Relaxed structures: F-43m CuBr(111)A on P21/m Zn3Mo2O9(001)

8 cells of CuBr(111)A on 2 of Zn3Mo2O9(001), with [10-1] along [100]; the film is strained by +2.9% and −2.9% in the plane and +0.0% along its normal. The learned potential PET-MAD placed the film on the substrate, for up to three pairs of terminations. DFT then relaxed up to 6 Å on each side of the interface, with the rest of the substrate held and the rest of the film rigid, and the same atoms of each slab alone.

The interface (56 Br, 56 Cu, 24 Mo, 108 O and 36 Zn atoms), relaxed in r2SCAN+rVV10:
280
Lattice="0 7.7214 0 -14.1818 0 0 0 0 60.48" pbc="T T F"
O -12.408 5.267 7.792
O -5.317 5.267 7.792
O -8.872 1.805 7.853
O -1.781 1.805 7.853
O -8.862 4.227 9.295
O -1.771 4.227 9.295
Mo -8.865 2.444 9.411
Mo -1.774 2.444 9.411
Mo -12.408 5.644 9.43
Mo -5.318 5.644 9.43
O -13.942 6.542 9.836
O -10.874 6.542 9.837
O -6.851 6.542 9.836
O -3.783 6.542 9.837
Zn -8.864 5.953 10.006
Zn -1.774 5.953 10.006
O -10.379 1.856 10.233
O -7.347 1.854 10.227
O -3.289 1.856 10.233
O -0.256 1.854 10.227
O -12.409 4.128 10.367
O -5.318 4.128 10.367
Zn -12.41 2.271 10.471
Zn -5.319 2.271 10.471
Zn -10.625 0.105 11.538
Zn -7.106 0.112 11.536
Zn -3.534 0.105 11.538
Zn -0.015 0.112 11.536
O -8.863 7.033 11.601
O -1.772 7.033 11.601
O -12.408 0.823 11.73
O -5.317 0.823 11.73
O -8.866 3.938 12.799
O -1.775 3.938 12.799
O -13.836 6.164 13.106
O -10.98 6.163 13.105
O -6.746 6.164 13.106
O -3.89 6.163 13.105
Zn -8.865 5.869 13.166
Zn -1.774 5.869 13.166
O -10.293 1.473 13.291
O -7.434 1.477 13.286
O -3.202 1.473 13.291
O -0.343 1.477 13.286
Zn -12.409 1.754 13.431
Zn -5.318 1.754 13.431
O -12.409 3.695 13.564
O -5.318 3.695 13.564
Mo -8.864 2.427 13.721
Mo -1.773 2.427 13.721
Mo -12.409 5.428 13.858
Mo -5.318 5.428 13.858
O -8.864 5.999 15.091
O -1.773 5.999 15.091
O -12.409 1.165 15.248
O -5.318 1.165 15.248
O -8.864 2.796 15.439
O -1.773 2.796 15.439
O -12.409 5.683 15.595
O -5.318 5.683 15.595
Mo -8.864 6.253 16.829
Mo -1.773 6.253 16.829
Mo -12.409 1.534 16.966
Mo -5.318 1.534 16.966
O -8.864 0.266 17.123
O -1.773 0.266 17.123
Zn -8.864 2.194 17.297
Zn -1.773 2.194 17.297
O -13.841 2.492 17.406
O -10.976 2.492 17.406
O -6.751 2.492 17.406
O -3.886 2.492 17.406
Zn -12.409 5.821 17.532
Zn -5.318 5.821 17.532
O -10.296 5.502 17.571
O -7.432 5.502 17.571
O -3.205 5.502 17.571
O -0.341 5.502 17.571
O -12.409 0.023 17.874
O -5.318 0.023 17.874
O -8.864 3.13 19.006
O -1.773 3.13 19.006
Zn -10.636 3.894 19.053
Zn -7.091 3.894 19.053
Zn -3.545 3.894 19.053
Zn 0 3.894 19.053
O -12.409 4.658 19.099
O -5.318 4.658 19.099
O -8.864 0.044 20.231
O -1.773 0.044 20.231
O -13.841 2.286 20.534
O -10.977 2.286 20.534
O -6.75 2.286 20.534
O -3.886 2.286 20.534
Zn -8.864 1.967 20.574
Zn -1.773 1.967 20.574
O -10.296 5.296 20.699
O -7.431 5.296 20.699
O -3.205 5.296 20.699
O -0.34 5.296 20.699
Zn -12.409 5.594 20.809
Zn -5.318 5.594 20.809
O -12.409 7.522 20.983
O -5.318 7.522 20.983
Mo -8.864 6.254 21.14
Mo -1.773 6.254 21.14
Mo -12.409 1.534 21.276
Mo -5.318 1.534 21.276
O -8.864 2.105 22.51
O -1.773 2.105 22.51
O -12.409 4.992 22.666
O -5.318 4.992 22.666
O -8.864 6.623 22.858
O -1.773 6.623 22.858
O -12.409 1.789 23.014
O -5.318 1.789 23.014
Mo -8.864 2.359 24.248
Mo -1.773 2.359 24.248
Mo -12.409 5.361 24.384
Mo -5.318 5.361 24.384
O -8.864 4.094 24.531
O -1.773 4.094 24.531
Zn -8.864 6.026 24.697
Zn -1.774 6.026 24.697
O -13.835 6.331 24.792
O -10.984 6.332 24.793
O -6.744 6.331 24.792
O -3.894 6.332 24.793
Zn -12.41 1.938 24.925
Zn -5.32 1.938 24.925
O -10.294 1.621 25
O -7.434 1.62 25
O -3.203 1.621 25
O -0.343 1.62 25
O -12.409 3.858 25.326
O -5.318 3.858 25.326
O -8.867 6.962 26.397
O -1.776 6.962 26.397
O -12.415 0.761 26.488
O -5.324 0.761 26.488
Zn -10.642 7.701 26.494
Zn -7.091 7.696 26.496
Zn -3.552 7.701 26.494
Zn -0.001 7.696 26.495
O -8.872 3.754 27.643
O -1.781 3.755 27.642
O -13.838 5.939 27.747
O -6.748 5.939 27.748
O -10.985 5.95 27.754
O -3.895 5.95 27.753
Zn -8.873 5.684 27.885
Zn -1.782 5.685 27.886
Zn -12.417 1.873 28.039
Zn -5.326 1.873 28.039
O -10.381 1.352 28.206
O -7.358 1.358 28.22
O -3.29 1.352 28.206
O -0.267 1.358 28.22
Mo -8.873 2.271 28.602
Mo -1.782 2.272 28.602
Mo -12.412 5.353 28.64
Mo -5.321 5.353 28.64
O -12.406 3.573 28.802
O -5.316 3.573 28.802
O -12.423 6.035 30.239
O -5.332 6.035 30.239
Br -8.841 6.393 30.207
Br -1.751 6.396 30.206
O -8.899 2.773 30.265
O -1.808 2.774 30.264
Cu -9.015 4.283 31.438
Cu -1.921 4.287 31.434
Cu -12.678 5.739 32.112
Cu -5.589 5.74 32.113
Cu -9.4 7.402 32.712
Cu -2.309 7.402 32.727
Br -10.528 1.748 32.807
Br -3.437 1.748 32.806
Br -14.035 3.829 32.86
Br -6.943 3.829 32.86
Br -14.075 7.583 32.972
Br -6.985 7.583 32.972
Br -10.512 5.343 33.161
Br -3.421 5.342 33.159
Cu -12.829 1.85 33.622
Cu -5.737 1.85 33.622
Cu -10.805 1.722 35.163
Cu -3.713 1.722 35.163
Cu -13.968 3.479 35.266
Cu -6.876 3.479 35.266
Cu -13.87 0.2 35.352
Cu -6.779 0.2 35.352
Cu -10.253 5.544 35.595
Cu -3.162 5.546 35.593
Br -8.354 1.799 36.239
Br -1.263 1.798 36.239
Br -7.972 5.645 36.238
Br -0.882 5.645 36.239
Br -11.728 3.68 36.282
Br -4.636 3.68 36.282
Br -11.667 7.461 36.273
Br -4.577 7.461 36.273
Cu -8.201 1.744 38.684
Cu -1.11 1.744 38.684
Cu -11.746 3.674 38.684
Cu -4.655 3.674 38.684
Cu -8.201 5.604 38.684
Cu -1.11 5.604 38.684
Cu -11.746 7.535 38.684
Cu -4.655 7.535 38.684
Br -13.003 1.743 39.496
Br -5.912 1.743 39.496
Br -9.457 3.674 39.496
Br -2.366 3.674 39.496
Br -13.003 5.604 39.496
Br -5.912 5.604 39.496
Br -9.457 7.534 39.496
Br -2.366 7.534 39.496
Cu -12.928 1.744 41.932
Cu -5.837 1.744 41.932
Cu -9.382 3.674 41.932
Cu -2.292 3.674 41.932
Cu -12.928 5.604 41.932
Cu -5.837 5.604 41.932
Cu -9.382 7.535 41.932
Cu -2.292 7.535 41.932
Br -10.639 1.743 42.744
Br -3.548 1.743 42.744
Br -7.093 3.674 42.744
Br -0.003 3.674 42.744
Br -10.639 5.604 42.744
Br -3.548 5.604 42.744
Br -7.093 7.534 42.744
Br -0.003 7.534 42.744
Cu -10.564 1.744 45.18
Cu -3.473 1.744 45.18
Cu -14.11 3.674 45.18
Cu -7.019 3.674 45.18
Cu -10.564 5.604 45.18
Cu -3.473 5.604 45.18
Cu -14.11 7.535 45.18
Cu -7.019 7.535 45.18
Br -8.275 1.743 45.992
Br -1.184 1.743 45.992
Br -11.821 3.674 45.992
Br -4.73 3.674 45.992
Br -8.275 5.604 45.992
Br -1.184 5.604 45.992
Br -11.821 7.534 45.992
Br -4.73 7.534 45.992
Cu -1.178 1.749 48.394
Cu -11.893 3.555 48.391
Cu -4.796 3.803 48.391
Cu -8.269 5.61 48.394
Cu -4.803 7.416 48.391
Cu -11.887 7.664 48.391
Br -5.888 1.75 49.203
Cu -8.272 1.762 49.188
Br -2.513 3.616 49.206
Br -9.614 3.756 49.214
Br -12.979 5.61 49.203
Cu -1.181 5.623 49.188
Br -9.604 7.477 49.206
Br -2.523 7.617 49.214
Br -13.146 1.747 49.31
Br -6.056 5.607 49.31
Cu -6.835 1.746 51.414
Cu -13.926 5.607 51.414
Cu -9.078 0.482 51.456
Cu -9.069 3.037 51.459
Cu -1.987 4.343 51.456
Cu -1.978 6.898 51.459
Cu -13.037 1.756 51.755
Cu -5.946 5.617 51.755
Br -10.779 1.763 52.569
Br -3.689 5.624 52.569
Br -0.09 3.616 52.678
Br -7.166 3.742 52.674
Br -7.181 7.477 52.678
Br -0.075 7.603 52.674

The strained slab of F-43m CuBr(111)A alone (56 Br and 56 Cu atoms), relaxed in r2SCAN+rVV10:
112
Lattice="0 7.7214 0 -14.1818 0 0 0 0 35.84" pbc="T T F"
Br -9.058 6.558 6.539
Br -1.971 6.566 6.548
Cu -8.175 5.427 8.316
Cu -1.116 5.415 8.327
Cu -9.976 7.338 8.549
Cu -2.876 7.366 8.555
Br -10.532 1.743 9.421
Br -3.453 1.768 9.416
Br -7.294 3.551 9.43
Br -0.19 3.56 9.436
Br -0.089 0.022 9.6
Br -7.156 7.72 9.592
Br -10.866 5.418 9.765
Br -3.753 5.428 9.77
Cu -13.238 5.638 9.809
Cu -6.128 5.605 9.828
Cu -12.703 1.687 10.39
Cu -5.629 1.714 10.375
Cu -10.601 1.725 11.817
Cu -3.53 1.731 11.809
Cu -13.892 3.562 11.81
Cu -6.796 3.599 11.801
Cu -13.87 7.712 11.972
Cu -6.779 7.718 11.964
Cu -10.301 5.579 12.082
Cu -3.204 5.587 12.093
Br -8.043 5.622 12.843
Br -0.945 5.614 12.846
Br -8.254 1.798 12.85
Br -1.179 1.788 12.853
Br -11.721 3.657 12.893
Br -4.63 3.666 12.894
Br -11.653 7.499 12.909
Br -4.564 7.504 12.909
Cu -8.223 1.74 15.301
Cu -1.132 1.74 15.301
Cu -11.769 3.67 15.301
Cu -4.678 3.67 15.301
Cu -8.223 5.601 15.301
Cu -1.132 5.601 15.301
Cu -11.769 7.531 15.301
Cu -4.678 7.531 15.301
Br -13.025 1.739 16.113
Br -5.934 1.739 16.113
Br -9.48 3.67 16.113
Br -2.389 3.67 16.113
Br -13.025 5.6 16.113
Br -5.934 5.6 16.113
Br -9.48 7.53 16.113
Br -2.389 7.53 16.113
Cu -12.95 1.74 18.549
Cu -5.86 1.74 18.549
Cu -9.405 3.67 18.549
Cu -2.314 3.67 18.549
Cu -12.95 5.601 18.549
Cu -5.86 5.601 18.549
Cu -9.405 7.531 18.549
Cu -2.314 7.531 18.549
Br -10.662 1.739 19.361
Br -3.571 1.739 19.361
Br -7.116 3.67 19.361
Br -0.025 3.67 19.361
Br -10.662 5.6 19.361
Br -3.571 5.6 19.361
Br -7.116 7.53 19.361
Br -0.025 7.53 19.361
Cu -10.587 1.74 21.797
Cu -3.496 1.74 21.797
Cu -14.132 3.67 21.797
Cu -7.041 3.67 21.797
Cu -10.587 5.601 21.797
Cu -3.496 5.601 21.797
Cu -14.132 7.531 21.797
Cu -7.041 7.531 21.797
Br -8.298 1.739 22.609
Br -1.207 1.739 22.609
Br -11.843 3.67 22.609
Br -4.752 3.67 22.609
Br -8.298 5.6 22.609
Br -1.207 5.6 22.609
Br -11.843 7.53 22.609
Br -4.752 7.53 22.609
Cu -1.201 1.745 25.011
Cu -11.916 3.551 25.008
Cu -4.818 3.799 25.008
Cu -8.292 5.606 25.011
Cu -4.825 7.412 25.008
Cu -11.909 7.66 25.008
Br -5.911 1.746 25.82
Cu -8.294 1.758 25.805
Br -2.536 3.613 25.823
Br -9.636 3.753 25.831
Br -13.001 5.606 25.82
Cu -1.204 5.619 25.805
Br -9.627 7.473 25.823
Br -2.545 7.613 25.831
Br -13.169 1.743 25.927
Br -6.078 5.604 25.927
Cu -6.857 1.743 28.031
Cu -13.948 5.603 28.031
Cu -9.1 0.478 28.073
Cu -9.091 3.033 28.076
Cu -2.009 4.339 28.073
Cu -2 6.894 28.076
Cu -13.059 1.752 28.372
Cu -5.968 5.613 28.372
Br -10.802 1.759 29.186
Br -3.711 5.62 29.186
Br -0.113 3.612 29.295
Br -7.189 3.738 29.291
Br -7.203 7.473 29.295
Br -0.098 7.599 29.291

The interface (56 Br, 56 Cu, 24 Mo, 108 O and 36 Zn atoms), relaxed in r2SCAN+rVV10:
280
Lattice="0 7.7214 0 -14.1818 0 0 0 0 57.6" pbc="T T F"
O -8.863 0.203 7.26
O -1.772 0.203 7.26
O -13.928 2.396 7.613
O -10.89 2.394 7.606
O -6.838 2.396 7.613
O -3.799 2.394 7.606
O -10.39 5.528 7.611
O -7.338 5.529 7.614
O -3.299 5.528 7.611
O -0.247 5.529 7.614
Zn -8.866 2.044 7.792
Zn -1.775 2.044 7.792
O -12.41 7.71 7.84
O -5.319 7.71 7.84
Zn -12.41 5.798 7.953
Zn -5.32 5.798 7.953
Mo -8.864 6.35 8.055
Mo -1.773 6.35 8.055
Mo -12.408 1.704 8.247
Mo -5.318 1.704 8.247
O -8.872 2.271 9.683
O -1.781 2.271 9.683
O -12.403 5.024 9.711
O -5.313 5.024 9.711
O -8.866 6.626 9.795
O -1.776 6.626 9.795
O -12.405 1.819 10.007
O -5.315 1.819 10.007
Mo -8.863 2.496 11.413
Mo -1.772 2.496 11.413
Mo -12.407 5.426 11.422
Mo -5.316 5.426 11.422
O -8.856 4.222 11.711
O -1.766 4.222 11.711
Zn -8.864 6.159 11.691
Zn -1.773 6.159 11.691
O -13.838 6.393 11.836
O -10.977 6.393 11.837
O -6.747 6.393 11.836
O -3.886 6.393 11.837
Zn -12.409 1.985 11.955
Zn -5.318 1.985 11.955
O -10.304 1.727 12.108
O -7.421 1.722 12.1
O -3.213 1.727 12.108
O -0.33 1.722 12.1
O -12.409 3.917 12.323
O -5.318 3.917 12.323
Zn -10.636 0.067 13.501
Zn -7.091 0.067 13.501
Zn -3.545 0.067 13.501
Zn 0 0.067 13.501
O -12.409 0.83 13.547
O -5.318 0.83 13.547
O -8.864 7.024 13.455
O -1.773 7.024 13.455
O -8.864 3.938 14.679
O -1.773 3.938 14.679
Zn -8.864 5.861 15.022
Zn -1.773 5.861 15.022
O -13.841 6.18 14.982
O -10.977 6.18 14.982
O -6.75 6.18 14.982
O -3.886 6.18 14.982
O -10.296 1.468 15.147
O -7.431 1.468 15.147
O -3.205 1.468 15.147
O -0.34 1.468 15.147
Zn -12.409 1.767 15.257
Zn -5.318 1.767 15.257
O -12.409 3.695 15.431
O -5.318 3.695 15.431
Mo -8.864 2.427 15.588
Mo -1.773 2.427 15.588
Mo -12.409 5.428 15.725
Mo -5.318 5.428 15.725
O -8.864 5.999 16.958
O -1.773 5.999 16.958
O -12.409 1.165 17.114
O -5.318 1.165 17.114
O -8.864 2.796 17.306
O -1.773 2.796 17.306
O -12.409 5.683 17.462
O -5.318 5.683 17.462
Mo -8.864 6.253 18.696
Mo -1.773 6.253 18.696
Mo -12.409 1.534 18.832
Mo -5.318 1.534 18.832
O -8.864 0.266 18.989
O -1.773 0.266 18.989
Zn -8.864 2.194 19.163
Zn -1.773 2.194 19.163
O -13.841 2.492 19.273
O -10.976 2.492 19.273
O -6.751 2.492 19.273
O -3.886 2.492 19.273
O -10.296 5.502 19.438
O -7.432 5.502 19.438
O -3.205 5.502 19.438
O -0.341 5.502 19.438
Zn -12.409 5.821 19.398
Zn -5.318 5.821 19.398
O -12.409 0.023 19.741
O -5.318 0.023 19.741
O -8.864 3.13 20.873
O -1.773 3.13 20.873
Zn -10.636 3.894 20.919
Zn -7.091 3.894 20.919
Zn -3.545 3.894 20.919
Zn 0 3.894 20.919
O -12.409 4.658 20.966
O -5.318 4.658 20.966
O -8.864 0.044 22.098
O -1.773 0.044 22.098
Zn -8.864 1.967 22.441
Zn -1.773 1.967 22.441
O -13.841 2.286 22.401
O -10.977 2.286 22.401
O -6.75 2.286 22.401
O -3.886 2.286 22.401
O -10.296 5.296 22.566
O -7.431 5.296 22.566
O -3.205 5.296 22.566
O -0.34 5.296 22.566
Zn -12.409 5.594 22.675
Zn -5.318 5.594 22.675
O -12.409 7.522 22.849
O -5.318 7.522 22.849
Mo -8.864 6.254 23.006
Mo -1.773 6.254 23.006
Mo -12.409 1.534 23.143
Mo -5.318 1.534 23.143
O -8.864 2.131 24.366
O -1.762 2.155 24.377
O -5.279 4.928 24.521
O -12.431 4.951 24.532
O -8.872 6.644 24.712
O -1.769 6.622 24.72
O -12.413 1.799 24.876
O -5.317 1.794 24.876
Mo -8.872 2.416 26.093
Mo -1.755 2.398 26.113
Mo -12.429 5.331 26.246
Mo -5.292 5.32 26.233
O -8.885 4.142 26.384
O -1.733 4.118 26.45
Zn -1.767 6.045 26.61
Zn -8.883 6.05 26.579
O -6.732 6.271 26.631
O -13.852 6.302 26.694
O -11.011 6.298 26.673
O -3.863 6.284 26.68
O -0.329 1.635 26.848
O -10.312 1.693 26.838
O -7.431 1.703 26.847
O -3.204 1.674 26.846
Zn -12.411 1.943 26.824
Zn -5.326 1.944 26.83
O -12.426 3.849 27.194
O -5.302 3.844 27.183
Zn -7.119 0.017 28.122
O -8.871 7.115 28.142
Zn -14.148 0.015 28.216
Zn -10.602 0.066 28.188
Zn -3.531 0.064 28.159
O -1.759 7.102 28.238
O -5.335 0.651 28.271
O -12.384 0.73 28.35
Cu -12.421 1.813 30.151
Cu -5.608 1.018 30.339
Cu -2.057 6.55 30.279
Br -0.27 2.87 30.423
Br -3.356 4.581 30.421
Br -10.387 5.01 30.399
Br -6.821 3.084 30.482
Br -10.287 1.07 30.815
Cu -12.6 4.306 30.8
Br -13.837 6.59 30.759
Br -7.082 6.855 30.816
Br -3.254 0.909 30.853
Cu -5.491 5.175 31.197
Cu -9.115 3.126 31.26
Cu -13.842 3.044 32.749
Cu -10.618 4.71 32.749
Cu -3.461 4.9 32.791
Cu -7.042 2.995 32.878
Cu -6.64 6.494 33.166
Cu -13.959 6.725 33.214
Cu -10.255 1.037 33.27
Cu -3.219 1.181 33.286
Br -7.955 0.939 33.936
Br -0.899 1.061 33.909
Br -11.707 2.897 33.925
Br -4.676 2.995 33.902
Br -8.258 4.842 33.921
Br -1.109 4.793 33.871
Br -11.599 6.749 33.901
Br -4.422 6.822 33.957
Cu -8.145 0.986 36.343
Cu -1.054 0.986 36.343
Cu -11.69 2.917 36.343
Cu -4.599 2.917 36.343
Cu -8.145 4.847 36.343
Cu -1.054 4.847 36.343
Cu -11.69 6.777 36.343
Cu -4.599 6.777 36.343
Br -12.947 0.986 37.155
Br -5.856 0.986 37.155
Br -9.401 2.916 37.155
Br -2.31 2.916 37.155
Br -12.947 4.846 37.155
Br -5.856 4.846 37.155
Br -9.401 6.777 37.155
Br -2.31 6.777 37.155
Cu -12.872 0.986 39.591
Cu -5.781 0.986 39.591
Cu -9.327 2.917 39.591
Cu -2.236 2.917 39.591
Cu -12.872 4.847 39.591
Cu -5.781 4.847 39.591
Cu -9.327 6.777 39.591
Cu -2.236 6.777 39.591
Br -10.583 0.986 40.403
Br -3.492 0.986 40.403
Br -14.129 2.916 40.403
Br -7.038 2.916 40.403
Br -10.583 4.846 40.403
Br -3.492 4.846 40.403
Br -14.129 6.777 40.403
Br -7.038 6.777 40.403
Cu -10.508 0.986 42.839
Cu -3.418 0.986 42.839
Cu -14.054 2.917 42.839
Cu -6.963 2.917 42.839
Cu -10.508 4.847 42.839
Cu -3.418 4.847 42.839
Cu -14.054 6.777 42.839
Cu -6.963 6.777 42.839
Br -8.22 0.986 43.651
Br -1.129 0.986 43.651
Br -11.765 2.916 43.651
Br -4.674 2.916 43.651
Br -8.22 4.846 43.651
Br -1.129 4.846 43.651
Br -11.765 6.777 43.651
Br -4.674 6.777 43.651
Cu -8.145 0.986 46.087
Cu -1.054 0.986 46.087
Cu -11.69 2.917 46.087
Cu -4.599 2.917 46.087
Cu -8.145 4.847 46.087
Cu -1.054 4.847 46.087
Cu -11.69 6.777 46.087
Cu -4.599 6.777 46.087
Br -5.85 0.986 46.841
Br -9.416 2.92 46.815
Br -2.325 2.914 46.815
Br -12.94 4.847 46.841
Br -9.416 6.774 46.815
Br -2.325 6.781 46.815
Br -12.949 0.987 46.872
Br -5.858 4.847 46.872
Cu -7.506 0.989 48.692
Cu -0.415 4.849 48.692
Cu -12.832 1.006 49.316
Cu -9.33 2.721 49.267
Cu -2.262 3.128 49.265
Cu -5.742 4.867 49.316
Cu -2.239 6.582 49.267
Cu -9.353 6.988 49.265
Cu -1.116 1 49.902
Cu -8.207 4.861 49.902
Br -3.469 0.994 49.962
Br -10.56 4.855 49.962
Br -6.924 2.841 50.193
Br -14.016 3.014 50.202
Br -14.015 6.702 50.193
Br -6.925 6.875 50.202
Br -10.634 0.998 50.272
Br -3.543 4.859 50.272

The strained slab of F-43m CuBr(111)A alone (56 Br and 56 Cu atoms), relaxed in r2SCAN+rVV10:
112
Lattice="0 7.7214 0 -14.1818 0 0 0 0 33.6" pbc="T T F"
Br -10.871 0.89 6.998
Br -3.784 1.107 7.001
Br -7.36 2.927 6.974
Br -0.499 2.925 6.968
Br -3.784 4.752 6.999
Br -10.873 4.968 6.999
Br -7.592 6.786 6.967
Br -0.269 6.789 6.973
Cu -6.073 0.821 7.421
Cu -13.157 1.175 7.417
Cu -13.162 4.682 7.423
Cu -6.07 5.035 7.419
Cu -9.733 2.93 7.516
Cu -2.643 6.791 7.518
Cu -13.858 2.934 9.232
Cu -6.769 6.794 9.232
Cu -3.185 0.887 9.308
Cu -10.275 1.121 9.306
Cu -6.614 2.942 9.252
Cu -10.276 4.748 9.307
Cu -3.184 4.981 9.307
Cu -13.705 6.801 9.252
Br -8.06 1.027 10.279
Br -0.971 0.98 10.28
Br -11.687 2.932 10.306
Br -4.451 2.933 10.285
Br -8.062 4.84 10.28
Br -0.969 4.887 10.28
Br -11.541 6.793 10.284
Br -4.598 6.793 10.307
Cu -8.153 1 12.704
Cu -1.062 1 12.704
Cu -11.699 2.93 12.704
Cu -4.608 2.93 12.704
Cu -8.153 4.861 12.704
Cu -1.062 4.861 12.704
Cu -11.699 6.791 12.704
Cu -4.608 6.791 12.704
Br -12.955 0.999 13.515
Br -5.864 0.999 13.515
Br -9.41 2.93 13.515
Br -2.319 2.93 13.515
Br -12.955 4.86 13.515
Br -5.864 4.86 13.515
Br -9.41 6.79 13.515
Br -2.319 6.79 13.515
Cu -12.88 1 15.952
Cu -5.79 1 15.952
Cu -9.335 2.93 15.952
Cu -2.244 2.93 15.952
Cu -12.88 4.861 15.952
Cu -5.79 4.861 15.952
Cu -9.335 6.791 15.952
Cu -2.244 6.791 15.952
Br -10.591 0.999 16.764
Br -3.501 0.999 16.764
Br -14.137 2.93 16.764
Br -7.046 2.93 16.764
Br -10.591 4.86 16.764
Br -3.501 4.86 16.764
Br -14.137 6.79 16.764
Br -7.046 6.79 16.764
Cu -10.517 1 19.2
Cu -3.426 1 19.2
Cu -14.062 2.93 19.2
Cu -6.971 2.93 19.2
Cu -10.517 4.861 19.2
Cu -3.426 4.861 19.2
Cu -14.062 6.791 19.2
Cu -6.971 6.791 19.2
Br -8.228 0.999 20.012
Br -1.137 0.999 20.012
Br -11.773 2.93 20.012
Br -4.683 2.93 20.012
Br -8.228 4.86 20.012
Br -1.137 4.86 20.012
Br -11.773 6.79 20.012
Br -4.683 6.79 20.012
Cu -8.153 1 22.448
Cu -1.062 1 22.448
Cu -11.699 2.93 22.448
Cu -4.608 2.93 22.448
Cu -8.153 4.861 22.448
Cu -1.062 4.861 22.448
Cu -11.699 6.791 22.448
Cu -4.608 6.791 22.448
Br -12.957 1 23.233
Br -5.858 1 23.202
Br -9.425 2.934 23.175
Br -2.334 2.927 23.176
Br -12.949 4.86 23.202
Br -5.866 4.861 23.233
Br -9.425 6.788 23.176
Br -2.334 6.795 23.175
Cu -7.514 1.002 25.053
Cu -0.423 4.863 25.053
Cu -9.338 2.735 25.628
Cu -2.271 3.141 25.625
Cu -2.247 6.595 25.628
Cu -9.362 7.002 25.625
Cu -12.841 1.02 25.677
Cu -5.75 4.881 25.677
Br -3.478 1.008 26.323
Cu -1.125 1.014 26.263
Br -10.569 4.869 26.323
Cu -8.216 4.874 26.263
Br -10.642 1.012 26.633
Br -6.933 2.855 26.553
Br -14.024 3.028 26.563
Br -3.551 4.872 26.633
Br -14.024 6.715 26.553
Br -6.934 6.888 26.563
